Ti7FeN2 (Fm-3m)

This crystal was built from Ti7GaN2 (Fm-3m; itself a constructed crystal) by replacing Ga by Fe.

Method
Our DFT code relaxed the cell in r2SCAN, with our DFT code's soft PAW datasets, plane waves to 500 eV, Gaussian smearing of 0.1 eV. A copy was also relaxed with the hybrid HSE06 (our DFT code) and PBEsol (our DFT code).

Computing times, on virtual CPUs of a shared AMD EPYC server
Method | k-points | One run
r2SCAN (our DFT code) | 7×7×7 | 75 s on 1 CPU
PBEsol (our DFT code) | 7×7×7 | 47 s on 1 CPU
rMS-RPBEl (VASP) | 7×7×7 | not given
r2SCAN (our DFT code, second run) | 7×7×7 | 52 s on 1 CPU
HSE06 (our DFT code) | 7×7×7 | 75 s on 12 CPUs
One run is the wall time to compute the 10-atom cell from scratch, at fixed geometry with those k-points, plus any analysis of its bands, orbitals and charges, which differs between methods.

A machine-learned potential finds that this structure, once disturbed, distorts and gains at least 18 meV per atom. r2SCAN tends to overstate a metal's moments. HSE06 tends to make a metal's bands too wide and its moments too large, so a GGA is often nearer to measurement. Bulk Ti7FeN2 was computed with parallel spins. At its relaxed geometry under PBEsol, the lower of two antiparallel starts ends about 20 meV per magnetic atom lower, so the moment, gap and stability given are not the ground state's. That test may not hold for r2SCAN, which finds much larger moments.

Structure
The crystal is cubic (Fm-3m). Its primitive cell in extended XYZ format, in Å:
10
Lattice="0 4.1213 4.1213 4.1213 0 4.1213 4.1213 4.1213 0" pbc="T T T"
N 2.061 2.061 2.061
N 6.182 6.182 6.182
Ti 0 0 0
Ti 0 2.061 2.061
Ti 2.061 4.121 2.061
Ti 4.121 2.061 2.061
Ti 2.061 0 2.061
Ti 2.061 2.061 4.121
Ti 2.061 2.061 0
Fe 4.121 4.121 4.121

Stability
At 0 K, PBEsol finds it unstable in this magnetic order, though HSE06 finds no imaginary vibration at the zone centre.

Properties
Method | Formation energy (eV/atom) | Spin moment per atom (μB) | Volume per atom (Å³) | Bulk modulus (GPa)
r2SCAN | −0.817 | 0.19 | 14.00 | 170
HSE06 | n/a | 0.29 | n/a | n/a
PBEsol | −0.803 | 0.17 | 13.55 | 174

It has no band gap in r2SCAN, and the states at the Fermi level are mainly Ti d. It has none in HSE06 either.